Relaxed surfaces of TcAlSn3Hg4Ag7Te8Se8 (P1)

Miller indices refer to the conventional cell with roughly a = 8.7 Å, b = 8.7 Å, c = 12.5 Å, alpha = 90.6°, beta = 90.6°, gamma = 90.2°. A slab's termination, or an adsorbate's site, needn't be the most stable one. Unless it was free, the lattice is the bulk crystal's, which may come from another functional.

A (001) slab (14 Ag, 2 Al, 8 Hg, 16 Se, 6 Sn, 2 Tc and 16 Te atoms), relaxed in r2SCAN+rVV10 with the first 24 atoms held:
64
Lattice="12.2972 0 0 -0.0235 12.3628 0 0 0 27.006" pbc="T T F"
Se 1.378 1.31 11.856
Se 7.455 1.479 11.907
Se 7.514 7.491 11.856
Se 1.295 7.661 11.907
Te 4.317 4.433 12.128
Te 10.561 4.413 12.138
Te 4.401 10.595 12.138
Te 10.454 10.614 12.128
Ag 8.882 0.087 13.534
Ag 2.722 6.269 13.534
Ag 0.196 2.962 13.566
Ag 6.299 3.181 13.586
Tc 8.789 6.077 13.582
Ag 6.333 9.144 13.566
Ag 0.139 9.362 13.586
Tc 2.629 12.259 13.582
Te 4.652 1.3 14.922
Te 10.789 7.481 14.922
Te 10.951 1.169 14.981
Te 4.791 7.35 14.981
Se 1.582 4.499 15.123
Se 7.719 10.68 15.123
Se 7.704 4.506 15.304
Se 1.544 10.687 15.304
Te 7.748 4.373 8.515
Ag 12.078 2.736 8.632
Ag 12.137 8.991 8.565
Te 1.742 10.776 8.627
Te 1.692 4.486 8.666
Ag 5.927 8.886 8.659
Te 7.793 10.684 8.695
Se 4.423 1.397 8.768
Se 10.343 7.316 8.813
Se 10.245 1.127 8.865
Se 4.082 7.284 8.868
Hg 5.892 5.535 10.103
Hg 12.024 11.933 10.202
Hg 5.915 12.206 10.225
Hg 12.163 5.886 10.29
Sn 3.035 2.695 10.372
Sn 8.999 2.813 10.374
Sn 9.114 8.908 10.4
Sn 2.917 8.954 10.414
Al 6.179 5.783 16.64
Sn 12.227 5.751 16.645
Al 12.263 12.026 16.6
Sn 6.196 12.075 16.63
Hg 9.347 2.611 16.702
Hg 9.126 8.916 16.809
Hg 3.033 2.819 16.869
Hg 3.979 8.801 17.065
Ag 1.373 9.57 17.662
Se 11.078 10.472 18.018
Se 4.996 4.279 18.055
Se 11.042 4.108 18.213
Te 1.153 1.32 18.323
Ag 3.26 6.016 18.268
Te 7.384 1.515 18.411
Ag 9.183 5.709 18.419
Te 7.297 7.495 18.354
Ag 9.364 12.207 18.406
Se 5.119 10.608 18.521
Ag 3.037 11.927 18.451
Te 1.019 7.206 18.811

A (-111) slab (14 Ag, 2 Al, 8 Hg, 16 Se, 6 Sn, 2 Tc and 16 Te atoms, net moment 2.3 μB), relaxed in r2SCAN+rVV10 with the first 28 atoms held:
64
Lattice="12.2972 0 0 5.9034 13.9639 0 0 0 26.605" pbc="T T F"
Sn 2.97 6.816 11.146
Al 5.919 13.819 11.114
Sn 12.051 13.818 11.121
Sn 9.067 6.818 11.184
Te 10.951 2.005 11.781
Te 4.652 2.116 11.872
Te 13.848 9.093 11.893
Te 7.761 9.153 11.948
Ag 12.493 4.069 12.761
Ag 15.441 11.244 12.793
Ag 9.281 11.324 12.926
Ag 6.299 4.148 12.966
Te 7.231 13.08 13.278
Te 4.317 6.009 13.442
Te 10.561 5.992 13.429
Te 13.426 13.024 13.406
Hg 9.376 1.108 13.844
Hg 5.873 8.275 13.774
Hg 12.187 8.245 13.953
Hg 3.059 1.116 14.076
Se 1.582 3.353 14.829
Se 7.704 3.194 14.915
Se 4.488 10.338 14.859
Se 10.709 10.357 14.858
Tc 8.789 5.435 15.56
Ag 5.785 12.539 15.574
Ag 2.722 5.563 15.711
Ag 11.907 12.557 15.72
Te 3.987 3.69 7.905
Ag 5.77 1.897 8.552
Hg 13.764 10.667 8.604
Se 7.597 0.294 9.076
Se 4.391 7.766 9.254
Hg 5.666 5.5 9.394
Se 1.704 0.813 9.545
Se 10.741 7.353 9.453
Tc 2.911 2.732 10.044
Ag 8.721 2.25 10.259
Ag 11.556 9.65 10.303
Se 16.707 12.132 10.504
Se 13.86 4.626 10.554
Ag 5.439 9.811 10.631
Se 10.427 11.953 10.601
Se 7.707 4.648 10.708
Se 10.682 0.62 16.129
Se 4.765 0.901 16.098
Se 7.64 7.529 16.13
Se 13.667 7.72 16.15
Sn 12.073 2.726 16.545
Sn 8.959 9.73 16.636
Al 6.166 2.767 16.805
Sn 15.689 9.3 17.037
Te 5.031 5.141 17.314
Te 14.211 11.88 17.349
Ag 2.659 0.181 17.435
Ag 11.584 7.053 17.489
Te 10.261 4.661 17.586
Te 7.387 11.716 17.677
Ag 8.709 0.674 17.758
Hg 3.068 3.615 18.192
Hg 12.152 10.566 18.316
Te 1.088 1.996 18.911
Te 10.219 8.9 19.027
Te 7.025 2.125 19.121

A (1-11) slab (14 Ag, 2 Al, 8 Hg, 16 Se, 6 Sn, 2 Tc and 16 Te atoms, net moment 2 μB), relaxed in r2SCAN+rVV10 with the first 28 atoms held:
64
Lattice="12.2972 0 0 5.9269 13.957 0 0 0 28.2312" pbc="T T F"
Te 4.557 9.459 12.032
Te 7.688 2.456 12.185
Te 10.555 9.454 12.176
Te 1.6 2.449 12.266
Hg 15.279 7.276 12.574
Hg 12.01 0.465 12.679
Hg 8.962 7.097 12.722
Hg 6.027 0.305 12.764
Se 7.281 12.2 13.541
Se 4.32 5.141 13.616
Se 10.588 5.218 13.727
Se 13.358 12.079 13.671
Ag 6.099 9.935 14.267
Ag 9.281 3.049 14.44
Ag 12.202 9.821 14.454
Ag 3.121 2.992 14.584
Se 13.608 7.693 14.882
Se 4.549 0.87 14.991
Se 10.625 0.858 14.976
Se 7.486 7.859 14.956
Sn 5.89 5.941 15.467
Al 12.055 5.947 15.464
Sn 8.874 12.888 15.467
Sn 14.971 12.859 15.491
Te 7.266 3.644 16.226
Te 13.367 3.78 16.193
Te 10.221 10.574 16.222
Te 16.464 10.574 16.2
Se 1.806 0.743 8.028
Se 4.584 8.007 8.26
Hg 12.317 2.291 8.741
Se 4.572 3.419 9.267
Ag 9.311 5.632 9.445
Ag 3.793 5.911 9.477
Ag 6.628 12.806 9.54
Sn 8.642 1.636 9.613
Se 7.696 10.469 9.723
Se 10.579 3.553 9.924
Al 5.955 8.708 9.986
Sn 3.142 1.553 10.141
Te 13.612 6.746 10.45
Te 16.448 13.494 10.506
Te 7.203 6.508 10.719
Te 10.31 12.999 10.81
Ag 5.65 4.252 11.511
Ag 12.385 4.799 11.84
Tc 8.712 11.214 11.758
Ag 15.259 11.63 12.046
Ag 6.366 1.056 16.741
Tc 14.887 8.646 16.719
Ag 9.052 8.224 16.872
Ag 12.022 1.452 17.171
Te 4.46 7.101 17.628
Hg 12.481 11.167 17.674
Hg 9.572 4.031 17.811
Te 10.8 6.484 17.758
Te 7.539 13.51 17.783
Hg 2.783 4.96 18.014
Te 13.972 13.451 18.053
Se 13.72 8.95 18.693
Se 10.386 2.045 19.196
Ag 12.973 6.433 19.418
Sn 12.941 1.953 19.918
Se 14.09 4.327 20.378
